Relaxed point defects in Ga7AlO12 (P-1)

Each is one defect in a periodic cell, named by the atoms that it adds and removes. Nearby atoms may have rearranged, and its site needn't be the most stable one. Unless it was free, the lattice is the bulk crystal's, which may come from another functional.

One interstitial S atom (Al6Ga42O72S, charge +2), loosely relaxed in r2SCAN:
121
Lattice="-5.3663 1.8145 7.8772 -6.663 5.2165 -7.8956 -10.4101 -6.9908 -0.017" pbc="T T T"
O -5.823 4.539 -6.88
Al -12.507 0.023 -6.288
Ga -10.504 2.696 -6.312
O -13.693 1.664 -6.202
O -14.137 -0.85 -5.77
Ga -15.424 0.782 -5.652
Ga -17.391 -1.848 -5.607
O -8.841 2.453 -5.563
O -11.618 3.284 -4.955
O -16.841 -0.25 -4.9
O -9.396 -0.213 -4.95
O -12.135 0.499 -4.556
Ga -13.992 -2.072 -4.374
Ga -13.099 2.182 -4.385
Ga -5.563 2.26 -4.252
O -6.832 3.898 -4.183
O -14.791 1.342 -3.759
O -7.248 1.349 -3.733
Ga -8.535 3.057 -3.743
Ga -18.022 0.33 -3.618
Ga -10.598 0.356 -3.58
O -12.42 -2.339 -3.483
O -9.449 4.73 -3.479
O -15.179 -1.519 -3.082
O -7.754 -1.431 -3.053
O -9.883 1.958 -2.974
O -2.55 1.921 -2.929
O -12.47 1.934 -2.525
Ga -14.614 0.076 -2.387
O -5.302 2.742 -2.389
Ga -16.61 -2.52 -2.335
Ga -9.187 -2.505 -2.321
Ga -7.194 0.146 -2.299
O -17.884 -0.916 -2.228
O -10.447 -0.884 -2.188
O -10.887 -3.412 -1.761
Al -12.069 -1.887 -1.702
O -7.987 3.548 -1.732
Al -9.099 5.281 -1.716
Ga -14.07 -4.491 -1.602
O -20.447 -0.107 -1.61
O -13.054 -0.345 -1.528
O -5.578 -0.184 -1.511
S -12.762 2.866 -1.351
Ga -10.09 2.495 -1.238
O -11.254 -6.262 -1.063
O -15.844 0.648 -1.13
O -13.474 -2.882 -0.964
O -6.036 -2.841 -0.996
O -8.367 0.836 -1.025
O -10.441 4.281 -1.004
O -16.29 -2.072 -0.472
O -8.786 -2 -0.479
Ga -15.571 2.326 -0.538
Ga -10.73 -4.647 -0.374
O -13.387 5.139 -0.388
Ga -17.233 -0.381 -0.319
Ga -7.557 2.381 -0.338
Ga -9.74 -0.394 -0.234
Ga -2.287 -0.26 -0.223
O -18.454 1.367 -0.22
O -13.669 2.074 -0.226
O -10.905 1.243 -0.133
O -3.498 1.317 -0.141
O -18.925 -1.259 0.122
O -11.447 -1.344 0.169
O -4.012 -1.306 0.175
Ga -12.649 0.224 0.245
Ga -20.169 0.421 0.244
Ga -14.646 -2.296 0.329
Ga -7.173 -2.293 0.33
Ga -5.177 0.319 0.347
Ga -11.706 4.738 0.282
O -9.093 -4.923 0.405
O -6.031 2.046 0.481
O -8.995 2.849 0.8
O -16.449 2.875 0.93
O -11.889 -4.14 0.968
O -14.18 -0.621 0.985
O -6.677 -0.678 1.05
O -16.937 0.226 1.487
Ga -8.415 4.493 1.531
Ga -11.331 -2.524 1.62
O -9.458 0.189 1.612
O -1.978 0.245 1.605
O -11.604 3.43 1.638
Al -13.307 -5.119 1.685
O -14.485 -3.515 1.738
Al -10.391 1.819 1.651
O -12.113 0.975 2.076
O -4.524 0.932 2.214
Ga -15.327 -0.044 2.31
Ga -5.78 2.559 2.329
O -17.212 -2.772 2.351
O -9.669 -2.71 2.378
Ga -7.817 -0.115 2.371
Ga -13.24 2.604 2.413
O -19.936 -1.884 2.839
O -12.471 -1.846 2.882
O -7.258 1.509 3.013
O -12.96 -4.605 3.442
O -10.041 2.373 3.369
Ga -13.902 -2.919 3.614
Ga -4.421 -0.294 3.614
Ga -11.942 -0.229 3.553
O -15.175 -1.279 3.689
O -7.611 -1.336 3.805
O -15.613 -3.846 4.136
Ga -16.877 -2.212 4.198
Ga -9.412 -2.187 4.215
Ga -8.455 2.134 4.256
O -10.335 -0.46 4.389
O -10.834 -3.253 4.949
O -5.595 0.284 4.92
O -13.61 -2.382 5.447
Ga -7.189 -0.531 5.618
Ga -5.032 1.929 5.565
O -8.402 0.952 5.701
O -8.899 -1.561 6.1
Ga -11.997 -2.658 6.248
Al -10.037 0.017 6.192

One interstitial S atom (Al6Ga42O72S, charge +4), loosely relaxed in r2SCAN:
121
Lattice="-5.3663 1.8145 7.8772 -6.663 5.2165 -7.8956 -10.4101 -6.9908 -0.017" pbc="T T T"
O -11.075 1.074 -6.94
Al -12.488 0.079 -6.28
Ga -10.48 2.709 -6.322
O -13.653 1.666 -6.191
O -14.138 -0.861 -5.785
O -8.862 2.49 -5.477
Ga -16.369 -2.052 -5.288
O -14.735 -3.432 -4.985
O -16.683 -0.257 -4.988
O -11.646 3.272 -5.003
O -9.394 -0.234 -4.874
S -19.025 -1.119 -4.528
O -12.217 0.493 -4.438
Ga -13.834 -1.901 -4.271
Ga -13.096 2.233 -4.296
Ga -5.618 2.187 -4.173
O -6.818 3.852 -4.066
O -14.847 1.318 -3.737
O -7.303 1.29 -3.72
O -9.609 4.902 -3.68
Ga -10.591 0.275 -3.57
Ga -8.52 2.806 -3.625
O -12.364 -2.32 -3.377
Ga -16.875 0.234 -3.2
O -15.224 -1.358 -3.052
O -10.066 1.95 -2.961
O -2.537 1.897 -2.934
O -12.819 2.701 -2.422
Ga -7.199 0.054 -2.316
Ga -14.375 0.203 -2.31
O -5.269 2.741 -2.348
Ga -16.633 -2.614 -2.175
Ga -9.151 -2.555 -2.239
O -10.408 -0.929 -2.154
O -17.828 -0.949 -2.121
O -8.076 3.59 -1.804
O -10.882 -3.464 -1.713
O -20.453 -0.186 -1.655
Ga -14.021 -4.455 -1.627
Al -11.991 -1.864 -1.593
O -5.55 -0.227 -1.566
Ga -11.17 2.529 -1.609
O -12.863 -0.208 -1.507
Al -9.143 5.192 -1.548
O -15.828 0.69 -1.218
O -8.352 0.723 -1.057
O -10.616 4.204 -1.053
O -13.473 -2.832 -0.963
Ga -2.363 -0.404 -0.499
O -13.423 4.974 -0.463
O -16.283 -2.058 -0.385
O -8.788 -2.023 -0.433
Ga -15.324 2.327 -0.412
Ga -7.89 2.347 -0.358
Ga -10.759 -4.719 -0.339
Ga -9.758 -0.35 -0.282
Ga -17.224 -0.377 -0.241
O -18.429 1.343 -0.244
O -3.484 1.293 -0.194
O -10.994 1.364 -0.171
Ga -20.145 0.45 0.132
O -18.963 -1.281 0.156
O -11.451 -1.328 0.198
O -3.983 -1.283 0.166
Ga -5.306 0.382 0.231
O -9.063 -4.917 0.32
Ga -7.14 -2.311 0.298
Ga -14.62 -2.246 0.342
Ga -12.658 0.389 0.329
Ga -11.785 4.729 0.309
O -13.69 2.047 0.379
O -6.219 2.106 0.366
O -11.227 6.402 0.855
O -11.935 -4.19 0.992
O -6.675 -0.689 1.028
O -14.15 -0.623 1.017
O -9.029 2.951 0.951
Al -13.502 -5.03 1.467
O -16.932 0.258 1.527
O -9.486 0.272 1.526
Ga -11.336 -2.542 1.607
Al -10.413 1.902 1.624
O -14.516 -3.501 1.741
O -11.6 3.51 1.713
Ga -8.509 4.567 1.653
O -2.16 0.262 1.922
Ga -8.711 -4.342 2.106
O -4.677 0.995 2.067
O -12.041 0.978 2.154
Ga -13.325 2.587 2.207
Ga -5.933 2.615 2.215
O -9.665 -2.701 2.337
Ga -7.883 -0.104 2.29
Ga -15.301 -0.024 2.322
O -17.28 -2.697 2.418
O -12.483 -1.929 2.903
O -7.276 1.497 2.977
O -13.053 -4.971 3.379
Ga -4.779 -0.242 3.426
O -10.026 2.417 3.391
Ga -11.936 -0.267 3.54
Ga -14.007 -2.807 3.611
O -15.201 -1.271 3.711
O -7.662 -1.33 3.696
O -15.598 -3.868 4.108
Ga -9.397 -2.148 4.179
Ga -16.862 -2.223 4.259
Ga -8.45 2.091 4.25
O -10.327 -0.492 4.381
O -10.822 -3.279 4.828
O -13.11 0.282 4.839
O -5.668 0.292 4.895
O -13.597 -2.455 5.439
Ga -5.046 1.903 5.546
Ga -7.081 -0.817 5.603
O -8.379 0.863 5.642
O -8.81 -1.631 6.113
Ga -11.942 -2.716 6.178
Al -10.004 -0.049 6.171
O -11.375 -1.081 6.854
O -6.232 2.463 6.863

One interstitial S atom (Al6Ga42O72S, charge -1, atomic moments summing to 0.8 μB), loosely relaxed in r2SCAN:
121
Lattice="-5.3663 1.8145 7.8772 -6.663 5.2165 -7.8956 -10.4101 -6.9908 -0.017" pbc="T T T"
O -5.794 4.517 -6.823
Ga -10.673 2.666 -6.381
Al -12.51 0.066 -6.269
O -14.115 -0.835 -5.731
S -8.589 3.308 -5.741
Ga -17.368 -1.851 -5.555
Ga -15.406 0.811 -5.635
O -9.597 1.439 -5.327
O -11.686 3.348 -5.008
O -16.812 -0.24 -4.856
O -12.095 0.56 -4.509
Ga -13.985 -2.052 -4.323
Ga -13.05 2.239 -4.266
Ga -5.589 2.258 -4.238
O -6.703 3.984 -4.031
Ga -10.379 0.393 -3.774
O -14.751 1.363 -3.761
O -7.311 1.356 -3.742
Ga -18.015 0.322 -3.585
O -12.372 -2.323 -3.498
Ga -8.513 3.06 -3.488
O -9.491 4.752 -3.335
O -15.125 -1.471 -3.008
O -7.588 -1.55 -2.879
O -9.928 1.951 -2.822
Ga -14.588 0.144 -2.356
O -5.264 2.742 -2.369
O -12.739 2.777 -2.423
Ga -16.57 -2.508 -2.261
Ga -9.149 -2.513 -2.305
Ga -7.116 0.132 -2.333
O -17.9 -0.874 -2.159
O -10.395 -0.864 -2.23
O -10.868 -3.407 -1.765
Ga -14.016 -4.456 -1.655
Al -12.016 -1.789 -1.736
O -7.918 3.612 -1.67
O -12.96 -0.174 -1.591
O -5.472 -0.145 -1.6
Ga -11.118 2.562 -1.587
Al -9.138 5.207 -1.59
O -20.48 -0.167 -1.548
O -15.771 0.719 -1.079
O -13.446 -2.814 -1.048
O -6.016 -2.796 -1.02
O -8.263 0.707 -1.025
O -10.552 4.183 -0.911
O -13.278 5.08 -0.584
Ga -10.737 -4.651 -0.367
O -16.252 -1.998 -0.443
O -8.832 -2.027 -0.434
Ga -9.751 -0.314 -0.352
Ga -15.272 2.347 -0.387
Ga -17.225 -0.309 -0.328
Ga -2.26 -0.308 -0.346
Ga -7.776 2.327 -0.326
O -18.499 1.333 -0.211
O -10.978 1.35 -0.171
O -3.486 1.36 -0.206
O -11.449 -1.264 0.125
O -4.01 -1.278 0.083
O -18.92 -1.277 0.17
Ga -12.674 0.363 0.245
Ga -14.597 -2.309 0.288
Ga -7.182 -2.285 0.311
Ga -20.183 0.409 0.27
Ga -5.178 0.381 0.25
O -9.121 -4.95 0.445
O -13.648 2.029 0.414
O -6.134 2.056 0.434
Ga -11.765 4.712 0.394
O -16.63 2.903 0.714
O -11.903 -4.011 0.907
O -14.116 -0.692 0.98
O -6.639 -0.665 0.991
O -8.955 2.873 0.973
O -1.797 0.48 1.391
O -9.428 0.238 1.508
O -16.898 0.273 1.497
Al -13.284 -5.056 1.605
Ga -11.296 -2.425 1.578
Al -10.372 1.861 1.644
Ga -8.38 4.504 1.603
O -14.473 -3.534 1.688
O -7.033 -3.537 1.7
O -11.575 3.416 1.735
O -4.458 0.93 2.134
O -11.966 0.909 2.153
Ga -15.316 -0.195 2.289
Ga -7.803 -0.089 2.292
Ga -13.296 2.394 2.299
Ga -5.776 2.56 2.265
O -17.142 -2.727 2.359
O -9.68 -2.709 2.396
O -19.905 -1.873 2.906
O -12.442 -1.868 2.907
O -7.244 1.527 2.968
O -14.492 1.114 3.203
O -12.925 -4.624 3.407
O -10.034 2.365 3.423
Ga -13.866 -2.956 3.643
Ga -11.896 -0.262 3.602
Ga -4.349 -0.284 3.552
O -15.139 -1.394 3.711
O -7.66 -1.3 3.706
O -15.565 -3.901 4.104
Ga -16.83 -2.231 4.223
Ga -9.356 -2.195 4.241
Ga -8.429 2.1 4.254
O -10.268 -0.5 4.415
O -5.576 0.304 4.795
O -7.872 3.723 4.916
O -10.798 -3.261 4.964
O -13.566 -2.428 5.485
Ga -7.014 -0.728 5.545
Ga -5.019 1.88 5.54
O -8.305 0.904 5.663
O -8.735 -1.61 6.127
Al -9.941 0.01 6.184
Ga -11.922 -2.644 6.282
O -16.602 -4.431 6.749

One interstitial S atom (Al6Ga42O72S, charge +1, atomic moments summing to 0.8 μB), loosely relaxed in r2SCAN:
121
Lattice="-5.3663 1.8145 7.8772 -6.663 5.2165 -7.8956 -10.4101 -6.9908 -0.017" pbc="T T T"
Ga -10.737 2.694 -6.363
Al -12.519 0.047 -6.246
O -13.684 1.667 -6.185
S -8.769 4.064 -5.895
O -14.137 -0.845 -5.727
Ga -15.4 0.81 -5.639
Ga -17.135 -1.899 -5.468
O -9.064 2.267 -5.392
O -14.577 -3.67 -4.967
O -11.708 3.323 -4.968
O -9.374 -0.319 -4.862
O -16.823 -0.234 -4.854
O -12.144 0.565 -4.48
Ga -13.98 -2.051 -4.31
Ga -13.102 2.237 -4.24
Ga -5.592 2.238 -4.21
O -6.788 3.871 -4.023
O -14.786 1.35 -3.75
O -7.324 1.332 -3.706
Ga -18.05 0.301 -3.58
Ga -10.566 0.286 -3.597
O -12.391 -2.313 -3.461
Ga -8.531 2.905 -3.432
O -9.495 4.619 -3.373
O -15.181 -1.497 -3.026
O -7.726 -1.504 -3.003
O -10.025 1.887 -2.864
Ga -14.63 0.116 -2.351
O -5.278 2.723 -2.353
O -12.783 2.771 -2.398
Ga -9.17 -2.546 -2.278
Ga -7.165 0.094 -2.308
Ga -16.599 -2.55 -2.235
O -17.912 -0.923 -2.181
O -10.437 -0.913 -2.174
O -10.89 -3.426 -1.754
Al -12.058 -1.818 -1.68
O -7.948 3.558 -1.659
Ga -14.031 -4.448 -1.643
O -20.458 -0.182 -1.59
O -12.995 -0.184 -1.577
O -5.521 -0.193 -1.578
Ga -11.158 2.548 -1.582
Al -9.13 5.172 -1.615
O -15.792 0.712 -1.059
O -13.478 -2.818 -1.004
O -6.021 -2.841 -0.976
O -8.319 0.7 -1.018
O -10.569 4.175 -0.949
Ga -2.315 -0.273 -0.535
O -13.361 5.064 -0.517
Ga -10.729 -4.661 -0.362
O -16.275 -2.009 -0.431
O -8.837 -2.028 -0.435
Ga -15.272 2.345 -0.399
Ga -17.235 -0.328 -0.309
Ga -9.777 -0.332 -0.299
Ga -7.81 2.301 -0.285
O -18.472 1.347 -0.2
O -3.488 1.321 -0.21
O -11.003 1.353 -0.158
O -18.938 -1.288 0.149
O -4.032 -1.316 0.076
O -11.479 -1.272 0.152
Ga -20.152 0.414 0.233
Ga -14.627 -2.268 0.321
Ga -7.204 -2.301 0.332
Ga -12.705 0.386 0.256
Ga -5.216 0.364 0.261
Ga -11.758 4.733 0.341
O -9.111 -4.958 0.437
O -6.151 2.042 0.44
O -13.653 2.079 0.418
O -11.915 -4.06 0.916
O -16.487 2.848 0.9
O -6.659 -0.682 1.016
O -14.14 -0.647 1.018
O -8.995 2.885 0.988
O -11.143 6.339 1
O -1.787 0.48 1.43
O -16.953 0.234 1.528
O -9.463 0.242 1.539
Al -13.337 -5.025 1.612
Ga -11.314 -2.459 1.583
Al -10.405 1.869 1.648
Ga -8.413 4.522 1.607
O -14.502 -3.522 1.693
O -11.631 3.503 1.745
O -4.472 0.923 2.138
O -12.024 0.957 2.167
Ga -15.328 -0.089 2.308
Ga -7.83 -0.096 2.307
Ga -13.287 2.505 2.278
Ga -5.81 2.575 2.263
O -17.18 -2.727 2.372
O -9.686 -2.72 2.384
O -12.456 -1.876 2.899
O -7.247 1.515 2.977
O -12.959 -4.639 3.409
O -10.063 2.364 3.419
Ga -13.884 -2.935 3.632
Ga -11.92 -0.257 3.579
Ga -4.389 -0.291 3.565
O -15.147 -1.309 3.711
O -7.69 -1.307 3.723
O -15.582 -3.864 4.099
Ga -16.846 -2.206 4.218
Ga -9.394 -2.216 4.237
Ga -8.443 2.123 4.223
O -10.322 -0.522 4.425
O -5.583 0.3 4.84
O -7.882 3.721 4.936
O -10.825 -3.286 4.96
O -13.588 -2.434 5.482
Ga -4.995 1.905 5.515
Ga -7.044 -0.746 5.555
O -8.344 0.895 5.627
O -8.777 -1.612 6.132
Al -9.985 -0.026 6.18
Ga -11.944 -2.66 6.272
O -16.585 -4.452 6.759

One interstitial S atom (Al6Ga42O72S, charge +3, atomic moments summing to 0.8 μB), loosely relaxed in r2SCAN:
121
Lattice="-5.3663 1.8145 7.8772 -6.663 5.2165 -7.8956 -10.4101 -6.9908 -0.017" pbc="T T T"
O -5.834 4.554 -6.875
Al -12.512 0.017 -6.278
Ga -10.505 2.695 -6.324
O -14.138 -0.846 -5.767
Ga -15.424 0.779 -5.662
Ga -17.397 -1.837 -5.594
O -8.84 2.449 -5.585
O -9.399 -0.228 -4.962
O -11.623 3.284 -4.967
O -16.836 -0.244 -4.888
O -12.146 0.525 -4.531
Ga -13.992 -2.074 -4.373
Ga -13.105 2.198 -4.431
Ga -5.582 2.266 -4.246
O -6.845 3.898 -4.176
O -14.767 1.355 -3.757
Ga -8.556 3.045 -3.764
O -7.272 1.355 -3.742
Ga -18.017 0.329 -3.601
Ga -10.583 0.34 -3.593
O -12.413 -2.323 -3.49
O -9.449 4.724 -3.483
O -15.175 -1.52 -3.077
O -7.744 -1.428 -3.055
O -9.943 1.97 -2.997
O -2.56 1.942 -2.933
Ga -14.602 0.071 -2.391
O -12.59 2.047 -2.434
O -5.324 2.738 -2.376
Ga -16.613 -2.513 -2.344
Ga -9.179 -2.506 -2.323
Ga -7.203 0.155 -2.302
O -17.896 -0.934 -2.22
O -10.436 -0.877 -2.182
O -10.885 -3.406 -1.762
Al -12.069 -1.885 -1.708
O -8.036 3.521 -1.723
Al -9.127 5.257 -1.713
Ga -14.078 -4.486 -1.598
O -20.461 -0.132 -1.602
O -13.028 -0.316 -1.527
O -5.596 -0.181 -1.502
Ga -9.923 2.456 -1.223
S -12.768 2.796 -1.178
O -11.259 -6.262 -1.071
O -15.832 0.626 -1.12
O -13.484 -2.87 -0.969
O -8.38 0.882 -1.032
O -10.499 4.217 -1.035
Ga -15.627 2.319 -0.555
O -16.323 -2.102 -0.464
O -8.76 -1.983 -0.494
O -13.37 5.136 -0.466
Ga -10.731 -4.647 -0.381
Ga -17.253 -0.395 -0.316
Ga -7.497 2.41 -0.322
Ga -9.741 -0.398 -0.248
Ga -2.286 -0.253 -0.228
O -10.931 1.276 -0.158
O -18.453 1.357 -0.226
O -3.494 1.316 -0.142
O -13.682 2.027 -0.143
O -18.953 -1.278 0.122
O -11.431 -1.36 0.169
O -3.999 -1.309 0.16
Ga -20.17 0.422 0.244
Ga -14.668 -2.319 0.33
Ga -7.152 -2.287 0.315
Ga -12.638 0.158 0.287
Ga -5.168 0.317 0.35
Ga -11.687 4.766 0.282
O -9.091 -4.923 0.396
O -5.997 2.047 0.497
O -8.98 2.846 0.792
O -16.452 2.865 0.937
O -11.884 -4.145 0.968
O -14.19 -0.651 0.985
O -6.673 -0.673 1.048
O -16.946 0.217 1.491
Ga -8.419 4.49 1.546
Ga -11.321 -2.537 1.629
O -9.468 0.202 1.587
O -1.978 0.234 1.601
Al -10.404 1.832 1.632
O -11.622 3.429 1.615
Al -13.302 -5.12 1.687
O -7.027 -3.556 1.677
O -14.479 -3.521 1.747
O -12.111 0.966 2.076
O -4.517 0.929 2.215
Ga -15.334 -0.061 2.306
Ga -7.827 -0.102 2.35
Ga -5.771 2.556 2.346
O -17.214 -2.777 2.358
O -9.651 -2.705 2.378
Ga -13.25 2.593 2.404
O -19.951 -1.882 2.843
O -12.454 -1.846 2.888
O -7.262 1.509 3.016
O -12.949 -4.605 3.449
O -10.062 2.381 3.355
Ga -13.893 -2.917 3.61
Ga -4.41 -0.299 3.602
Ga -11.924 -0.232 3.563
O -15.17 -1.284 3.694
O -7.59 -1.319 3.803
O -15.61 -3.843 4.138
Ga -16.874 -2.203 4.202
Ga -9.396 -2.195 4.214
Ga -8.469 2.172 4.227
O -10.312 -0.471 4.401
O -5.586 0.283 4.907
O -10.801 -3.26 4.977
O -13.605 -2.383 5.446
Ga -7.203 -0.427 5.551
Ga -5.03 1.938 5.562
O -8.427 0.995 5.688
O -8.796 -1.562 6.093
Ga -12 -2.662 6.246
Al -10.032 0.036 6.19
O -11.36 -1.046 6.887

One interstitial Ni atom (Al6Ga42NiO72, charge +2, atomic moments summing to 1.9 μB), loosely relaxed in r2SCAN:
121
Lattice="-5.3663 1.8145 7.8772 -6.663 5.2165 -7.8956 -10.4101 -6.9908 -0.017" pbc="T T T"
O -11.182 1.073 -6.869
O -16.194 -2.326 -6.817
Ga -10.589 2.708 -6.283
Al -12.547 0.054 -6.179
O -13.699 1.686 -6.12
O -14.133 -0.83 -5.716
O -8.866 2.367 -5.674
Ga -17.433 -1.817 -5.555
Ga -15.419 0.807 -5.624
O -16.846 -0.224 -4.868
O -11.636 3.323 -4.916
O -9.436 -0.344 -4.823
O -12.199 0.568 -4.397
Ga -14.025 -2.097 -4.345
Ga -5.605 2.249 -4.251
Ga -13.093 2.27 -4.218
O -6.863 3.859 -4.217
O -7.308 1.319 -3.763
O -14.778 1.389 -3.694
Ga -8.546 2.975 -3.692
Ga -10.606 0.266 -3.559
Ga -18.027 0.353 -3.584
O -12.426 -2.328 -3.475
O -9.442 4.677 -3.513
O -15.205 -1.519 -3.06
O -10.005 1.923 -2.995
Ga -14.619 0.075 -2.372
O -5.293 2.741 -2.417
Ga -16.633 -2.55 -2.304
Ga -9.16 -2.535 -2.29
Ga -7.14 0.107 -2.305
O -17.919 -0.913 -2.212
O -10.448 -0.921 -2.153
O -12.775 2.882 -2.238
O -10.896 -3.411 -1.753
O -7.943 3.56 -1.789
Al -12.077 -1.853 -1.683
Al -9.095 5.191 -1.731
Ga -14.057 -4.464 -1.642
O -20.477 -0.184 -1.556
O -13.004 -0.214 -1.566
Ga -11.051 2.538 -1.627
O -5.501 -0.198 -1.538
O -15.317 3.622 -1.541
O -11.237 -6.223 -1.072
O -15.86 0.583 -1.111
O -8.335 0.717 -1.055
O -13.497 -2.84 -0.998
O -10.46 4.174 -1.04
O -5.977 -2.847 -0.933
O -16.319 -2.077 -0.451
O -13.112 5.233 -0.55
Ga -10.711 -4.623 -0.355
O -8.794 -2.025 -0.45
Ga -15.602 2.168 -0.35
Ga -7.797 2.343 -0.38
Ga -17.278 -0.404 -0.297
Ga -9.761 -0.362 -0.304
Ga -2.274 -0.236 -0.295
O -11.038 1.331 -0.197
O -3.508 1.345 -0.18
O -18.453 1.368 -0.193
Ni -13.505 3.529 -0.023
O -18.966 -1.296 0.143
O -11.47 -1.314 0.166
O -3.939 -1.3 0.183
Ga -20.142 0.475 0.247
Ga -14.677 -2.337 0.323
Ga -12.703 0.267 0.282
Ga -5.217 0.393 0.291
Ga -11.408 4.892 0.319
O -9.07 -4.882 0.419
Ga -7.18 -2.313 0.367
O -6.184 2.056 0.437
O -13.896 1.829 0.516
O -9 2.878 0.919
O -11.891 -4.119 0.966
O -14.153 -0.737 1.04
O -6.642 -0.686 1.041
O -9.477 0.229 1.525
O -16.941 0.255 1.506
O -11.688 3.44 1.51
Ga -11.332 -2.495 1.611
O -1.975 0.246 1.552
Al -10.409 1.857 1.591
Ga -8.372 4.482 1.582
Al -13.312 -5.105 1.651
O -14.492 -3.548 1.722
O -4.529 0.952 2.14
O -12.032 0.939 2.158
Ga -15.335 -0.123 2.306
Ga -7.837 -0.077 2.292
Ga -5.818 2.566 2.277
O -17.157 -2.716 2.364
O -9.685 -2.709 2.402
Ga -13.336 2.426 2.401
O -9.56 5.1 2.845
O -12.424 -1.877 2.946
O -7.288 1.524 2.997
O -12.964 -4.63 3.444
O -10.09 2.374 3.364
Ga -4.371 -0.237 3.544
Ga -13.899 -2.93 3.617
Ga -11.856 -0.264 3.608
O -15.153 -1.303 3.728
O -7.67 -1.289 3.749
O -15.603 -3.841 4.119
Ga -16.858 -2.213 4.229
Ga -9.374 -2.217 4.235
Ga -8.491 2.11 4.256
O -10.256 -0.529 4.499
O -5.542 0.376 4.807
O -13.057 0.321 4.867
O -7.923 3.724 4.916
O -10.784 -3.255 5.015
O -13.596 -2.429 5.483
Ga -7.008 -0.577 5.459
Ga -5.01 1.968 5.558
O -8.313 0.907 5.705
Ga -11.97 -2.637 6.28
Al -9.935 -0.011 6.272

One interstitial Ni atom (Al6Ga42NiO72, charge +4), loosely relaxed in r2SCAN:
121
Lattice="-5.3663 1.8145 7.8772 -6.663 5.2165 -7.8956 -10.4101 -6.9908 -0.017" pbc="T T T"
Al -12.6 0.119 -6.254
Ga -10.488 2.609 -6.316
O -13.679 1.669 -6.178
O -14.11 -0.88 -5.727
Ga -17.415 -1.908 -5.59
Ga -15.421 0.752 -5.62
O -8.852 2.385 -5.516
O -14.533 -3.663 -4.961
O -11.615 3.268 -4.989
O -16.841 -0.303 -4.907
O -12.168 0.54 -4.477
Ga -13.991 -2.044 -4.259
Ga -13.088 2.238 -4.283
Ga -5.578 2.276 -4.242
O -6.839 3.866 -4.168
Ga -10.559 0.197 -3.675
Ga -18.03 0.316 -3.659
O -7.29 1.319 -3.715
O -14.761 1.36 -3.707
Ga -8.554 2.96 -3.662
O -12.322 -2.322 -3.488
O -9.457 4.653 -3.486
O -15.175 -1.446 -2.984
O -7.773 -1.434 -3.047
O -10.014 1.849 -3.007
O -2.559 1.916 -2.904
O -5.292 2.768 -2.386
Ga -16.635 -2.53 -2.316
Ga -7.129 0.113 -2.287
Ga -14.641 0.158 -2.258
O -12.837 2.771 -2.288
Ga -9.101 -2.567 -2.203
O -17.917 -0.895 -2.241
O -10.429 -0.918 -2.175
O -7.95 3.588 -1.757
Al -12.035 -1.829 -1.659
Ga -11.052 2.501 -1.662
Al -9.133 5.152 -1.707
Ga -14.086 -4.472 -1.589
O -10.872 -3.455 -1.647
O -20.442 -0.203 -1.579
O -13.022 -0.208 -1.458
O -5.49 -0.202 -1.541
O -13.467 -2.829 -1
O -8.3 0.75 -1.03
O -10.533 4.14 -1.021
O -5.953 -2.852 -0.916
O -15.726 0.869 -0.869
Ga -14.157 2.98 -0.875
O -16.299 -1.938 -0.482
Ga -17.328 -0.288 -0.488
O -13.385 4.772 -0.53
O -8.782 -1.996 -0.415
Ga -7.778 2.377 -0.352
Ga -10.736 -4.759 -0.305
Ga -2.306 -0.37 -0.275
Ga -9.722 -0.314 -0.315
O -18.465 1.343 -0.184
O -3.495 1.313 -0.168
O -10.998 1.36 -0.182
O -18.929 -1.265 0.138
O -3.945 -1.374 0.162
O -11.449 -1.317 0.185
Ga -14.663 -2.271 0.261
Ga -12.562 0.269 0.349
Ga -20.182 0.369 0.26
Ga -5.204 0.398 0.28
Ga -11.679 4.682 0.305
O -9.087 -4.986 0.443
Ga -7.148 -2.275 0.355
O -6.144 2.108 0.44
O -13.72 1.937 0.513
Ni -15.329 1.171 0.949
O -16.35 2.721 0.914
O -11.906 -4.153 0.969
O -6.62 -0.648 1.018
O -8.918 2.921 0.998
O -11.235 6.307 0.981
O -14.413 -0.545 1.095
O -16.89 0.324 1.449
O -1.975 0.183 1.542
O -9.457 0.274 1.516
Al -13.305 -5.145 1.63
Ga -11.316 -2.535 1.609
Al -10.365 1.903 1.631
Ga -8.376 4.565 1.602
O -14.501 -3.46 1.704
O -11.583 3.437 1.684
O -12.026 0.938 2.146
O -4.52 0.963 2.142
Ga -7.809 -0.001 2.241
Ga -5.757 2.593 2.266
O -9.679 -2.761 2.394
O -17.04 -2.457 2.375
Ga -15.863 -0.84 2.417
Ga -13.213 2.552 2.402
O -14.841 1.399 2.762
O -12.49 -1.86 2.853
O -7.244 1.594 3.003
O -12.979 -4.656 3.413
O -10.077 2.379 3.412
Ga -4.343 -0.296 3.491
O -7.642 -1.276 3.627
Ga -11.944 -0.265 3.589
Ga -13.833 -2.966 3.682
O -15.096 -1.397 3.906
O -15.603 -3.874 4.139
Ga -9.392 -2.204 4.207
Ga -8.489 2.148 4.249
O -10.343 -0.516 4.431
Ga -16.819 -2.308 4.471
O -5.496 0.309 4.808
O -10.758 -3.332 4.976
Ga -7.086 -0.455 5.271
O -13.495 -2.431 5.512
Ga -4.971 1.905 5.553
O -8.319 0.959 5.681
O -8.766 -1.53 5.994
Al -9.963 -0.021 6.21
Ga -11.848 -2.663 6.29
O -6.192 2.422 6.844
